Relaxed structures: amorphous SiO2/HfO2 with an oxide layer of 75% C and 25% Cs

Each slab has the added oxide between SiO2 below and HfO2 above. Learned potentials melted, quenched and relaxed it. DFT then relaxed only its middle, for up to 12 steps.

A slab (C6Cs2Hf24O109Si24), relaxed in r2SCAN:
165
Lattice="10.5 0 0 0 10.5 0 0 0 30" pbc="T T F"
O 8.869 8.301 5.061
O 10.175 5.834 5.182
O 0.759 0.532 5.318
O 6.502 7.397 5.308
O 6.655 10.052 5.311
O 6.299 2.237 5.447
O 0.396 3.266 5.363
O 8.28 4 5.462
O 0.887 8.255 5.622
Si 10.03 7.358 5.748
Si 7.415 8.677 5.705
Si 9.808 4.388 5.856
O 5.803 4.938 5.86
Si 6.811 3.659 6.053
Si 0.844 1.93 6.168
Si 6.358 0.833 6.292
Si 0.954 9.727 6.304
Si 6.037 6.415 6.503
O 2.39 1.992 6.731
O 4.859 0.7 7.008
O 2.43 9.941 6.972
O 4.779 7.23 7.145
O 7.738 0.859 7.19
O 9.678 7.114 7.312
O 7.6 8.695 7.347
O 10.159 9.803 7.326
Si 3.263 0.778 7.442
O 10.222 1.77 7.368
O 9.866 4.404 7.471
O 6.827 3.411 7.65
O 7.197 6.24 7.662
Si 9.21 0.554 7.837
Si 8.287 7.394 8.08
O 2.878 5.903 8.212
O 4.265 3.652 8.469
Si 3.914 7.117 8.488
O 1.566 3.832 8.82
Si 5.819 3.374 8.883
Si 10.46 4.032 8.906
Si 2.995 4.51 9.02
O 3.123 0.944 9.056
O 3.029 8.35 9.053
O 8.936 0.3 9.414
O 5.954 1.926 9.575
O 8.614 7.592 9.637
O 10.039 2.704 9.743
O 4.886 6.72 9.732
O 6.338 4.466 9.937
O 9.9 5.192 9.897
O 0.727 8.047 10.353
Si 2.305 8.375 10.522
O 3.281 4.827 10.595
Si 2.9 0.854 10.666
Si 9.687 7.876 10.846
Si 8.667 0.211 11.018
Si 4.169 6.121 11.078
O 2.42 9.873 11.097
Si 5.874 1.573 11.155
O 1.711 1.886 11.155
Si 0.157 2.405 11.222
O 7.104 0.526 11.412
O 4.338 1.089 11.412
Si 6.444 4.453 11.547
Si 9.521 5.082 11.488
O 3.1 7.3 11.495
O 9.111 9.234 11.524
O 9.651 1.265 11.798
O 7.984 4.761 11.895
O 9.727 6.642 11.929
O 6.102 2.933 12.04
O 10.46 3.833 12.036
O 5.345 5.562 12.061
O 2.373 6.002 14.09
C 2.41 7.147 14.278
O 9.207 5.287 14.532
O 2.391 8.296 14.451
O 5.436 7.656 14.656
C 9.67 6.28 14.918
O 10.146 7.27 15.282
Cs 8.811 2.406 15.598
C 5.54 6.985 15.661
O 6.698 6.67 16.229
O 4.473 6.478 16.299
Cs 3.247 10.172 16.908
O 0.435 0.926 17.043
O 7.1 1.018 17.474
O 9.281 8.772 17.614
O 9.033 5.02 17.819
O 6.125 9.506 17.782
C 10.381 8.537 17.894
Hf 7.452 6.071 18.022
C 6.813 0.029 18.13
O 2.57 4.405 18.114
Hf 4.111 5.578 18.071
C 0.115 1.357 18.163
O 5.907 4.662 18.183
O 0.979 8.26 18.158
O 10.046 2.525 18.299
O 0.335 0.632 19.236
O 4.424 7.18 19.255
O 7.356 7.549 19.375
O 7.183 10.433 19.461
Hf 9.451 4.047 19.668
O 4.189 10.046 19.684
O 0.57 5.341 19.753
O 7.675 5.169 19.914
Hf 5.729 8.806 19.862
Hf 2.126 3.927 20.04
O 4.122 4.708 20.067
Hf 6.08 3.873 20.222
O 7.928 2.728 20.33
O 2.692 2.042 20.406
O 0.359 2.958 20.784
O 5.562 2.114 20.959
Hf 4.006 0.751 21.189
Hf 0.671 1.042 21.2
Hf 7.477 1.004 21.224
O 2.352 7.479 21.208
Hf 4.012 6.437 21.301
Hf 7.773 6.643 21.337
O 9.447 7.691 21.253
Hf 0.576 6.568 21.366
O 5.785 7.545 21.476
O 9.322 0.266 21.659
O 5.905 10.185 21.712
O 2.309 4.995 21.785
O 5.933 5.003 21.807
O 9.332 5.138 21.757
O 2.239 10.395 21.806
O 0.575 1.025 23.402
O 4.078 1.02 23.402
O 7.583 1.024 23.406
O 0.578 6.276 23.415
O 4.08 6.271 23.411
O 7.586 6.273 23.41
O 0.582 3.748 23.61
O 4.078 3.744 23.6
O 7.583 3.747 23.605
O 0.582 8.995 23.602
O 4.083 8.993 23.596
O 7.586 8.996 23.6
Hf 2.331 4.862 23.898
Hf 5.831 4.861 23.891
Hf 9.332 4.865 23.899
Hf 2.333 10.11 23.882
Hf 5.834 10.111 23.885
Hf 9.334 10.115 23.888
Hf 0.58 2.273 24.992
Hf 4.079 2.273 24.988
Hf 7.581 2.275 24.992
Hf 0.583 7.529 24.997
Hf 4.084 7.527 24.992
Hf 7.585 7.527 24.993
O 2.328 0.98 25.353
O 5.83 0.98 25.358
O 9.33 0.982 25.363
O 2.332 3.421 25.425
O 5.827 3.422 25.415
O 9.33 3.424 25.424
O 2.333 6.234 25.369
O 5.836 6.231 25.363
O 9.332 6.235 25.372
O 2.336 8.676 25.416
O 5.834 8.674 25.414
O 9.334 8.678 25.42

A slab (C6Cs2Hf24O109Si24), relaxed in r2SCAN:
165
Lattice="10.5 0 0 0 10.5 0 0 0 30" pbc="T T F"
O 4.819 0.511 5.101
O 2.461 5.691 5.265
O 5.513 8.206 5.253
O 10.147 10.12 5.341
O 2.208 0.648 5.429
O 5.112 5.533 5.442
O 7.657 6.452 5.406
O 1.726 8.403 5.368
O 7.354 10.024 5.369
O 3.628 3.132 5.455
O 10.402 6.494 5.635
Si 5.764 9.775 5.696
Si 3.611 1.467 5.778
Si 6.106 6.777 5.845
Si 1.202 9.896 5.848
Si 3.704 4.766 5.868
Si 1.471 6.856 5.902
Si 8.765 9.824 6.186
Si 8.962 6.721 6.377
O 8.879 8.307 6.782
O 5.441 9.821 7.303
O 8.666 0.412 7.375
O 3.866 1.414 7.378
O 8.414 3.063 7.523
O 3.632 4.993 7.488
O 1.766 6.825 7.512
O 6.324 6.992 7.45
O 1.096 9.805 7.452
O 8.94 5.704 7.656
Si 5.03 0.634 8.195
O 6.371 1.542 8.245
Si 7.987 1.631 8.172
Si 3.048 6.274 8.333
Si 8.961 4.293 8.453
O 4.09 7.516 8.531
O 1.193 1.49 8.697
O 0.04 3.918 8.814
Si 5.586 7.021 8.918
Si 1.129 10.385 8.935
Si 0.984 2.837 9.561
O 5.496 5.491 9.625
O 4.581 0.377 9.659
O 8.482 1.648 9.748
O 8.18 4.525 9.842
O 2.491 5.989 9.809
O 2.387 9.794 9.765
O 6.113 8.18 9.944
O 10.368 9.929 9.87
O 2.37 3.471 10.041
O 5.251 2.697 10.782
O 0.27 2.323 10.921
Si 5.268 4.395 10.882
Si 4.898 1.137 11.044
Si 2.406 4.859 10.971
Si 9.233 1.907 11.166
Si 2.819 9.833 11.325
Si 5.738 8.896 11.386
Si 8.058 4.626 11.463
Si 10.258 9.731 11.486
O 6.014 0.04 11.602
O 3.915 4.778 11.638
O 4.073 8.788 11.614
O 3.461 0.804 11.807
O 6.499 4.633 11.874
O 9.411 8.444 11.9
O 9.423 0.543 12.046
O 8.619 3.171 12.008
O 8.597 6.025 12.03
O 1.324 4.985 12.08
O 1.341 9.65 12.083
O 6.743 8.101 12.388
Si 8.283 7.517 12.708
Cs 1.619 2.523 13.668
Cs 0.964 6.942 14.108
O 8.575 7.462 14.242
O 4.231 7.356 14.326
C 5.12 6.616 14.445
O 5.977 5.849 14.589
O 4.707 3.103 15.14
O 7.711 3.281 15.207
C 8.736 3.82 15.213
O 9.778 4.335 15.234
O 4.176 10.144 15.536
C 8.037 8.776 15.76
O 6.885 8.551 15.877
O 9.076 9.267 15.983
C 5.107 3.684 16.052
C 4.895 0.194 16.238
O 2.159 3.249 16.54
O 5.62 0.794 16.931
O 5.526 4.287 16.959
C 1.847 2.606 17.525
O 1.406 1.399 17.561
O 1.921 3.199 18.759
O 4.46 2.603 18.994
O 6.945 2.632 19.049
O 9.877 2.663 19.043
O 9.625 6.149 18.971
O 4.407 6.15 18.98
O 6.854 6.155 19.031
O 4.403 9.631 18.959
O 9.628 9.558 18.952
O 1.595 6.193 19.054
O 1.599 9.512 19.053
O 6.858 9.612 19.055
Hf 0.29 0.706 19.239
Hf 5.605 4.395 19.347
Hf 5.617 0.876 19.374
Hf 0.287 4.502 19.42
Hf 0.314 7.862 19.434
Hf 5.574 7.885 19.385
Hf 8.312 2.623 20.507
Hf 3.065 2.657 20.509
Hf 3.008 6.146 20.491
Hf 8.207 6.144 20.515
Hf 3.01 9.638 20.48
Hf 8.228 9.622 20.515
O 9.355 0.846 20.722
O 4.138 0.885 20.791
O 1.599 0.998 20.793
O 4.144 4.39 20.777
O 9.355 4.419 20.826
O 4.124 7.898 20.791
O 9.364 7.876 20.835
O 6.85 0.882 20.989
O 1.594 4.358 20.969
O 6.84 4.401 20.97
O 1.601 7.877 21.009
O 6.828 7.878 20.988
O 2.747 2.639 22.638
O 2.742 6.138 22.637
O 2.748 9.652 22.639
O 7.999 2.64 22.656
O 7.994 6.143 22.655
O 8.003 9.649 22.656
O 0.217 2.639 22.842
O 5.473 2.642 22.848
O 0.214 6.138 22.838
O 5.469 6.143 22.841
O 0.22 9.641 22.843
O 5.474 9.644 22.847
Hf 1.334 0.891 23.124
Hf 6.588 0.893 23.141
Hf 1.33 4.389 23.121
Hf 6.584 4.392 23.138
Hf 1.329 7.89 23.12
Hf 6.584 7.893 23.139
Hf 3.994 2.641 24.228
Hf 9.251 2.637 24.238
Hf 3.992 6.141 24.226
Hf 9.248 6.138 24.237
Hf 3.996 9.645 24.227
Hf 9.253 9.64 24.239
O 2.703 0.896 24.599
O 7.957 0.892 24.617
O 2.699 4.393 24.595
O 7.953 4.391 24.612
O 2.7 7.893 24.589
O 7.954 7.892 24.612
O 5.143 0.891 24.66
O 10.4 0.889 24.659
O 5.139 4.394 24.656
O 10.396 4.388 24.656
O 5.139 7.892 24.657
O 10.396 7.886 24.654

A slab (C6Cs2Hf24O109Si24), relaxed in r2SCAN:
165
Lattice="10.5 0 0 0 10.5 0 0 0 30" pbc="T T F"
O 3.666 2.724 5.129
O 3.032 5.545 5.052
O 1.016 7.548 5.087
O 10.329 9.98 5.278
O 8.821 7.913 5.354
O 4.324 0.111 5.514
O 6.169 8.656 5.477
O 1.853 0.997 5.66
O 6.963 6.157 5.717
Si 2.386 6.914 5.734
O 3.54 8.05 5.715
O 9.912 2.078 5.774
Si 3.625 4.202 5.819
Si 10.304 8.427 5.756
Si 3.38 1.358 5.981
Si 7.364 7.682 6.021
Si 0.332 0.782 6.096
Si 4.714 9.126 6.059
O 7.902 3.769 6.206
O 5.187 4.408 6.186
O 10.488 4.592 6.498
Si 9.413 3.357 6.641
Si 6.7 4.818 6.563
O 2.556 3.998 7.042
O 1.871 6.428 7.218
O 10.494 8.426 7.386
Si 1.29 4.928 7.454
O 3.558 1.579 7.588
O 7.48 7.823 7.62
O 0.295 0.471 7.699
O 4.841 9.188 7.66
O 9.469 2.91 8.202
O 6.757 5.049 8.175
Si 10.331 9.633 8.475
O 4.723 3.605 8.802
Si 4.341 2.025 8.931
O 8.764 9.715 8.883
O 0.818 4.602 8.971
O 5.503 0.867 9.07
Si 7.814 8.416 9.065
Si 5.18 9.763 9.115
Si 5.784 4.693 9.408
Si 10.267 3.456 9.493
O 6.448 8.97 9.74
O 0.627 9.391 9.853
O 8.548 7.275 9.969
O 3.887 9.416 10.025
O 5.389 6.128 10.133
O 3.533 1.89 10.325
O 0.594 2.33 10.314
O 9.123 4.011 10.481
O 6.406 3.811 10.598
Si 0.525 9.365 11.486
Si 8.716 7.164 11.601
Si 3.607 9.178 11.599
Si 5.63 6.704 11.679
Si 3.699 1.707 11.928
Si 0.681 1.965 11.905
O 2.038 8.871 11.918
O 0.259 0.386 12.037
O 7.125 7.284 12.04
O 4.53 7.876 12.05
O 9.817 8.341 11.957
Si 9.031 4.123 12.096
Si 6.056 3.833 12.176
O 3.999 0.125 12.307
O 9.237 5.754 12.267
O 2.205 5.466 12.397
O 2.213 2.121 12.48
O 4.929 2.672 12.484
O 10.178 3.061 12.641
O 5.45 5.316 12.566
O 7.584 3.677 12.755
C 2.498 5.945 13.409
O 2.793 6.423 14.427
O 8.276 1.826 15.102
O 0.616 8.83 15.103
C 8.648 2.915 15.251
O 8.959 4.039 15.276
O 1.871 3.548 15.378
O 3.647 2.06 15.486
C 2.73 2.777 15.483
O 7.785 7.517 15.713
C 0.339 9.791 15.849
O 1.116 0.378 15.89
Cs 3.516 9.385 15.918
O 6.149 0.366 16.603
C 7.01 7.617 16.565
Cs 0.165 6.199 16.679
O 9.885 9.829 16.724
C 6.207 1.445 17.01
O 6.25 2.544 17.388
O 6.181 7.68 17.39
O 9.559 2.458 17.558
Hf 0.36 0.966 17.838
O 1.929 2.126 17.935
O 1.124 9.871 19.136
O 1.015 6.933 19.207
O 7.554 4.439 19.33
O 4.029 7.089 19.332
O 7.218 9.539 19.294
O 4.29 1.855 19.413
Hf 9.276 3.225 19.376
O 0.64 4.214 19.406
O 4.181 4.317 19.408
O 4.073 9.61 19.393
Hf 2.522 3.05 19.607
Hf 5.672 8.4 19.723
O 7.726 1.886 19.8
Hf 2.377 8.198 19.794
O 10.341 1.563 19.851
Hf 5.923 2.978 19.923
Hf 0.645 5.718 20.823
O 9.346 6.68 20.832
O 6.077 6.753 20.803
Hf 7.52 0.192 20.885
Hf 4.067 0.48 20.928
Hf 4.111 5.668 20.905
Hf 0.674 0.179 20.964
O 2.3 1.552 20.981
Hf 7.771 5.598 21.016
O 5.833 1.484 21.305
O 2.425 4.315 21.35
O 2.398 6.839 21.315
O 9.305 4.128 21.386
O 5.835 4.267 21.447
O 2.372 9.502 21.438
O 5.773 9.461 21.423
O 9.337 9.881 21.401
O 0.602 0.192 23.078
O 4.109 0.193 23.073
O 7.612 0.188 23.082
O 0.599 5.439 23.079
O 4.108 5.438 23.075
O 7.604 5.438 23.078
O 0.603 2.914 23.267
O 4.106 2.917 23.268
O 7.603 2.91 23.268
O 0.607 8.167 23.27
O 4.111 8.168 23.258
O 7.613 8.163 23.27
Hf 2.353 4.035 23.56
Hf 5.857 4.035 23.562
Hf 9.352 4.033 23.56
Hf 2.36 9.286 23.556
Hf 5.863 9.286 23.557
Hf 9.36 9.287 23.568
Hf 0.605 1.45 24.659
Hf 7.605 1.449 24.663
Hf 4.107 1.451 24.657
Hf 0.604 6.7 24.659
Hf 4.107 6.703 24.652
Hf 7.606 6.698 24.66
O 2.361 0.162 25.024
O 5.857 0.163 25.026
O 9.36 0.161 25.039
O 2.355 5.414 25.025
O 5.857 5.413 25.031
O 9.354 5.409 25.031
O 2.354 2.603 25.087
O 5.855 2.604 25.092
O 9.354 2.602 25.088
O 2.36 7.853 25.081
O 5.855 7.854 25.082
O 9.357 7.851 25.095

A slab (C6Cs2Hf24O109Si24), relaxed in r2SCAN:
165
Lattice="10.5 0 0 0 10.5 0 0 0 30" pbc="T T F"
O 9.397 2.346 5.03
O 8.346 4.826 5.037
O 0.727 4.237 5.063
Si 9.644 3.925 5.432
O 1.41 1.772 5.5
O 10.32 10.194 5.521
O 6.551 6.678 5.643
O 3.377 3.662 5.707
Si 10.37 1.303 5.816
Si 1.814 3.294 5.91
O 2.364 9.515 6.025
Si 7.235 5.285 6.153
O 4.699 8.564 6.249
O 6.019 4.172 6.298
Si 0.819 9.331 6.476
O 4.219 6.012 6.568
Si 5.361 7.169 6.635
Si 4.443 4.417 6.691
O 0.429 7.787 6.804
O 9.6 4.135 7.019
Si 3.451 9.07 7.153
O 9.992 1.498 7.397
O 1.483 3.366 7.508
O 7.773 5.666 7.663
O 2.749 7.837 7.991
O 0.869 9.965 7.976
Si 0.24 4.218 8.137
O 4.112 3.984 8.216
O 0.948 5.666 8.249
Si 1.226 7.245 8.152
O 5.928 7.349 8.163
O 4.053 10.207 8.156
Si 10.428 0.563 8.651
Si 7.077 6.48 8.847
O 9.034 10.325 9.103
O 6.361 0.159 9.45
O 9.97 3.724 9.456
O 0.578 7.785 9.52
Si 4.785 10.302 9.613
Si 4.54 4.627 9.651
O 8.136 7.307 9.68
O 0.681 1.246 9.877
O 6.205 5.414 9.914
Si 7.855 0.21 10.138
O 3.548 5.72 10.242
O 4.508 8.908 10.424
O 4.065 0.926 10.525
O 8.14 1.804 10.493
Si 9.163 3.087 10.729
O 4.75 3.432 10.669
Si 0.784 7.723 11.116
O 8.244 4.344 11.227
Si 8.284 7.925 11.207
O 7.733 9.447 11.217
O 1.958 8.806 11.427
Si 0.544 1.208 11.561
Si 7.006 5.264 11.578
O 1.425 6.293 11.596
O 9.789 7.766 11.736
Si 3.55 8.746 11.739
O 10.269 2.672 11.802
Si 2.983 5.979 11.818
O 7.34 6.79 11.987
Si 3.588 1.021 12.08
O 2.065 1.477 12.13
O 10.262 10.493 12.095
Si 4.623 3.661 12.288
O 3.857 7.261 12.321
O 3.356 4.614 12.601
O 5.971 4.553 12.58
O 3.846 10.027 12.712
O 4.484 2.169 12.867
O 9.213 4.119 14.161
C 10.089 3.377 14.32
O 2.125 6.787 14.426
O 8.119 1.114 14.496
O 0.471 2.635 14.482
C 7.056 0.673 14.646
O 5.967 0.275 14.723
O 4.739 4.493 15.486
C 1.953 6.237 15.523
O 7.539 6.201 15.497
Cs 0.394 10.126 15.525
O 1.464 5.026 15.633
Cs 4.923 7.936 15.773
C 5.236 3.607 16.049
C 8.504 6.502 16.051
O 7.904 9.095 16.185
O 5.767 2.708 16.555
O 9.52 6.774 16.561
O 2.267 6.858 16.63
O 9.968 2.739 17.121
O 2.249 2.012 17.153
Hf 1.205 3.689 17.188
C 7.716 9.586 17.318
O 7.201 0.255 17.506
O 3.129 4.651 18.261
O 8.077 8.847 18.396
O 0.512 5.452 18.543
O 7.918 5.848 18.717
Hf 2.458 6.554 18.707
O 4.064 7.729 18.674
O 7.702 3.068 18.754
O 0.835 8.014 18.766
Hf 9.53 2.015 18.98
O 4.383 2.309 18.965
Hf 2.458 1.598 19.1
O 0.904 3.009 19.113
Hf 9.524 6.84 19.058
Hf 6.296 1.63 19.152
O 0.426 0.491 19.257
O 2.83 10.268 19.781
O 5.727 10.307 19.81
O 8.148 0.748 19.932
Hf 4.124 4.105 20.164
Hf 7.587 4.508 20.224
O 5.736 5.195 20.184
Hf 4.317 8.869 20.252
Hf 0.954 9.311 20.252
Hf 7.578 9.409 20.37
Hf 0.692 4.466 20.483
O 2.487 5.437 20.518
O 9.461 8.382 20.626
O 9.52 3.042 20.746
O 9.537 5.653 20.682
O 6.109 2.743 20.812
O 2.572 2.753 20.837
O 2.482 8.035 20.846
O 6.107 8.06 20.858
O 0.759 4.045 22.449
O 4.265 4.041 22.447
O 7.765 4.043 22.447
O 0.758 9.296 22.461
O 4.264 9.293 22.459
O 7.766 9.295 22.46
O 0.766 1.517 22.647
O 4.266 1.514 22.644
O 7.768 1.515 22.647
O 0.767 6.77 22.654
O 4.267 6.768 22.65
O 7.769 6.768 22.652
Hf 2.516 2.63 22.93
Hf 6.018 2.629 22.93
Hf 9.516 2.633 22.933
Hf 2.517 7.882 22.944
Hf 6.019 7.881 22.944
Hf 9.517 7.886 22.947
Hf 0.766 0.049 24.043
Hf 4.267 0.048 24.039
Hf 7.767 0.047 24.041
Hf 0.767 5.294 24.036
Hf 4.267 5.292 24.033
Hf 7.768 5.292 24.035
O 2.516 4 24.401
O 6.017 3.999 24.402
O 9.515 4 24.407
O 2.514 9.253 24.414
O 6.016 9.252 24.416
O 9.514 9.253 24.422
O 2.518 1.195 24.461
O 6.016 1.195 24.462
O 9.517 1.197 24.464
O 2.52 6.44 24.467
O 6.017 6.439 24.465
O 9.518 6.441 24.468

A slab (C6Cs2Hf24O109Si24), relaxed in r2SCAN:
165
Lattice="10.5 0 0 0 10.5 0 0 0 30" pbc="T T F"
O 9.19 0.723 5.021
O 6.332 1.3 5
O 3.861 0.31 5.164
O 1.359 10.039 5.247
O 3.289 8.157 5.427
O 3.444 5.372 5.58
Si 7.74 1.018 5.774
Si 2.856 9.693 5.809
Si 10.483 0.13 5.892
Si 4.929 1.329 5.854
O 4.402 2.863 5.934
Si 3.821 6.833 6.206
O 5.456 6.79 6.223
Si 3.469 4.04 6.529
O 7.414 4.981 6.493
O 1.947 3.514 6.579
O 8.003 7.577 6.589
O 7.447 10.14 6.556
O 9.841 3.925 6.727
O 0.426 1.409 6.762
O 7.867 2.301 6.761
O 9.927 9.384 6.765
Si 6.879 6.454 6.918
Si 0.567 2.962 7.153
Si 8.284 3.799 7.189
Si 8.409 9.022 7.194
O 5.157 0.792 7.388
O 3.045 9.826 7.44
O 3.082 6.84 7.684
O 3.98 4.497 8.034
O 5.314 8.679 8.208
Si 4.472 10.071 8.213
O 6.716 6.516 8.537
O 0.556 2.949 8.771
O 8.104 3.951 8.781
O 8.279 9.181 8.786
Si 3.464 5.818 8.901
Si 5.771 7.573 9.332
O 2.89 1.955 9.72
O 10.257 5.028 9.707
O 4.542 6.63 9.821
O 4.311 10.36 9.805
Si 1.294 2.165 9.95
O 2.299 5.441 9.951
Si 8.806 4.45 10.139
O 0.702 0.672 10.247
Si 7.982 9.138 10.365
O 6.535 8.375 10.514
Si 1.012 4.841 10.721
Si 3.662 0.979 10.766
O 8.082 0.111 11.081
O 8.707 3.125 11.101
O 1.22 3.277 11.134
O 9.116 8.243 11.07
O 8.39 5.604 11.244
O 4.825 1.787 11.551
Si 0.999 0.086 11.769
O 2.611 0.376 11.879
O 0.502 5.547 12.087
O 0.695 9.052 12.255
Si 8.782 0.51 12.537
O 6.473 3.659 12.49
O 10.364 0.945 12.554
Si 8.05 3.245 12.601
Si 9.428 5.652 12.558
Si 9.676 8.459 12.586
Si 5.102 2.86 12.703
O 3.825 3.903 13.026
O 8.014 1.746 13.216
O 9.438 7.058 13.343
O 8.768 9.587 13.317
O 8.903 4.366 13.418
O 4.815 2.435 14.291
C 3.908 3.463 14.34
Cs 2.949 7.037 14.533
O 1.537 0.62 15.242
O 3.352 3.953 15.276
O 0.156 9.255 15.431
C 0.871 10.174 15.386
O 1.184 6.375 16.497
O 2.708 8.694 16.648
O 9.831 2.949 17.173
O 8.596 7.665 17.572
C 9.386 3.849 17.74
C 1.547 6.35 17.68
C 2.126 8.721 17.747
Cs 2.438 2.374 17.945
C 8.714 8.766 17.896
O 8.821 9.905 18.147
O 8.925 4.767 18.221
O 1.712 5.316 18.379
O 1.763 7.54 18.365
O 1.825 9.766 18.38
O 0.027 0.937 20.233
O 3.566 0.958 20.201
O 7.009 0.955 20.277
O 0.022 3.719 20.276
O 3.55 3.723 20.29
O 6.997 3.744 20.341
O 3.594 6.19 20.329
O 7.007 6.205 20.294
O 10.458 6.195 20.346
O 7.016 8.996 20.319
O 3.595 8.99 20.381
O 10.458 8.973 20.384
Hf 1.764 5.098 20.623
Hf 1.757 10.204 20.613
Hf 8.752 5.053 20.72
Hf 5.282 10.288 20.734
Hf 8.776 10.302 20.702
Hf 5.291 5.059 20.762
Hf 0.054 2.369 21.774
Hf 3.511 2.367 21.799
Hf 7.022 2.368 21.811
Hf -0.001 7.609 21.844
Hf 3.539 7.612 21.835
Hf 7.023 7.638 21.828
O 1.795 1.225 22.005
O 5.259 1.245 22.109
O 8.787 1.258 22.076
O 1.776 6.508 22.055
O 8.735 6.492 22.136
O 1.779 3.768 22.239
O 5.296 6.494 22.167
O 5.26 3.762 22.304
O 8.777 3.772 22.276
O 1.773 9.013 22.265
O 5.303 9.021 22.317
O 8.737 9.033 22.299
O 0.023 2.618 23.964
O 3.519 2.619 23.966
O 7.022 2.618 23.965
O 0.023 7.869 23.969
O 3.52 7.868 23.97
O 7.019 7.87 23.969
O 0.02 5.14 24.157
O 3.521 5.14 24.162
O 7.021 5.14 24.16
O 0.021 10.39 24.16
O 3.524 10.393 24.159
O 7.02 10.39 24.163
Hf 1.77 4.022 24.45
Hf 5.271 4.023 24.45
Hf 8.771 4.022 24.449
Hf 1.772 9.273 24.453
Hf 5.27 9.271 24.456
Hf 8.771 9.272 24.454
Hf 0.022 1.357 25.546
Hf 3.522 1.357 25.547
Hf 7.022 1.356 25.548
Hf 0.021 6.606 25.548
Hf 7.021 6.606 25.549
Hf 3.52 6.606 25.551
O 1.77 2.646 25.922
O 5.272 2.64 25.917
O 8.771 2.642 25.918
O 1.771 7.897 25.925
O 5.268 7.891 25.925
O 8.771 7.893 25.923
O 1.772 0.206 25.975
O 5.27 0.2 25.984
O 8.772 0.203 25.98
O 1.768 5.455 25.976
O 5.272 5.451 25.979
O 8.771 5.453 25.977

A slab (C6Cs2Hf24O109Si24), relaxed in r2SCAN:
165
Lattice="10.5 0 0 0 10.5 0 0 0 30" pbc="T T F"
O 4.816 9.271 5.041
O 5.303 1.534 5.167
O 2.946 6.941 5.264
O 7.318 10.379 5.252
O 1.127 8.597 5.355
O 5.71 4.229 5.468
Si 5.718 0.02 5.615
O 1.994 0.681 5.684
O 5.503 6.865 5.749
O 0.053 6.23 5.831
Si 4.252 7.87 5.757
Si 1.434 7.113 5.95
Si 5.011 2.874 6.049
O 3.381 3.003 6.015
O 7.854 5.862 5.967
O 9.991 10.393 5.958
O 0.699 2.908 6.125
O 8.59 2.023 6.242
Si 1.025 9.971 6.183
Si 8.499 0.38 6.264
Si 6.28 5.552 6.255
Si 2.096 2.129 6.44
Si 9.253 5.872 6.799
Si 9.8 2.844 6.972
O 5.594 0.103 7.238
O 3.852 8.416 7.224
O 9.397 4.352 7.338
O 5.571 2.79 7.594
O 1.685 7.072 7.569
O 1.512 9.627 7.713
O 8.112 10.235 7.707
O 6.005 5.307 7.856
O 2.183 1.842 8.045
O 9.069 6.907 8.063
Si 2.499 8.381 8.105
O 10.091 1.973 8.308
Si 6.66 10.375 8.42
Si 5.738 3.947 8.733
Si 0.964 1.813 9.122
O 6.206 9.015 9.088
O 6.848 0.99 9.581
O 4.364 4.055 9.626
Si 9.003 6.974 9.659
O 2.913 8.316 9.66
O 6.928 3.753 9.831
O 0.92 0.475 10.055
O 1.091 3.072 10.117
O 9.515 5.526 10.206
O 9.999 8.138 10.183
O 7.576 7.272 10.367
Si 6.427 8.405 10.569
Cs 3.904 0.53 10.704
O 5.077 7.787 11.021
Si 7.495 0.734 11.068
O 9.097 0.806 11.19
Si 4.037 4.513 11.18
Si 3.319 7.716 11.246
O 3.548 6 11.344
Si 0.14 0.436 11.496
Si 6.89 3.645 11.468
O 6.964 9.737 11.478
O 1.605 7.282 11.58
Si 0.19 7.943 11.65
Si 1.295 3.176 11.726
Si 9.528 5.266 11.802
O 6.97 2.049 11.889
O 2.891 3.51 11.858
O 5.448 4.194 11.976
O 8.125 4.476 12.149
O 0.869 1.678 12.317
O 0.27 4.317 12.261
O 0.186 9.497 12.259
O 3.349 8.803 12.435
O 9.733 6.781 12.458
O 4.908 0.716 13.824
C 3.911 0.327 14.239
Cs 2.532 6.481 14.33
O 1.731 3.357 14.478
O 2.874 10.466 14.693
O 8.887 10.317 14.82
O 5.989 3.714 14.895
O 8.395 5.702 15.152
C 9.268 6.47 15.229
O 10.128 7.255 15.307
C 9.886 10.136 15.354
C 6.845 3.291 15.532
C 1.077 3.409 15.506
O 4.898 8.35 15.605
C 6.036 8.289 15.813
O 0.422 9.947 15.864
O 7.184 8.238 15.999
O 0.725 2.262 16.2
O 7.727 2.846 16.168
O 0.648 4.436 16.158
Hf 2.17 0.797 16.732
O 3.651 1.952 16.666
O 2.796 9.786 17.909
O 8.736 9.82 18.019
O 5.999 1.746 18.147
Hf 0.435 3.424 18.059
O 9.112 4.407 18.114
O 5.775 6.987 18.116
O 2.459 4.035 18.223
O 5.88 4.221 18.186
O 2.521 6.919 18.252
O 5.769 9.467 18.269
Hf 4.279 2.939 18.351
O 9.283 7.164 18.423
O 1.549 1.538 18.512
O 9.539 2.006 18.615
Hf 7.622 2.932 18.625
Hf 4.113 8.112 18.598
Hf 7.567 8.24 18.553
Hf 9.223 0.254 19.629
Hf 2.528 5.517 19.627
Hf 5.834 0.385 19.664
O 4.02 1.489 19.741
Hf 5.821 5.636 19.698
Hf 9.144 5.699 19.662
Hf 2.374 0.171 19.752
O 0.559 4.683 19.926
O 7.555 1.501 20.055
O 4.135 4.244 20.144
O 4.167 6.785 20.13
O 7.439 6.806 20.073
O 7.556 4.265 20.187
O 4.011 9.448 20.208
O 7.56 9.476 20.222
O 0.551 9.859 20.168
O 2.315 0.228 21.843
O 5.811 0.225 21.844
O 9.315 0.224 21.849
O 2.317 5.478 21.851
O 5.812 5.474 21.853
O 9.312 5.474 21.853
O 9.315 2.947 22.044
O 2.309 2.951 22.045
O 5.811 2.95 22.044
O 2.311 8.203 22.048
O 5.813 8.197 22.043
O 9.312 8.198 22.04
Hf 0.562 4.063 22.337
Hf 4.061 4.065 22.338
Hf 7.564 4.064 22.335
Hf 0.561 9.314 22.33
Hf 4.064 9.312 22.331
Hf 7.562 9.313 22.33
Hf 2.312 1.475 23.43
Hf 5.81 1.477 23.428
Hf 9.313 1.478 23.431
Hf 2.312 6.728 23.435
Hf 5.813 6.726 23.435
Hf 9.313 6.73 23.432
O 0.57 0.182 23.803
O 4.064 0.182 23.802
O 7.555 0.185 23.8
O 0.568 5.435 23.807
O 4.062 5.431 23.812
O 7.564 5.434 23.808
O 0.56 2.622 23.863
O 4.058 2.622 23.859
O 7.564 2.624 23.855
O 0.558 7.875 23.857
O 4.064 7.872 23.856
O 7.563 7.876 23.856
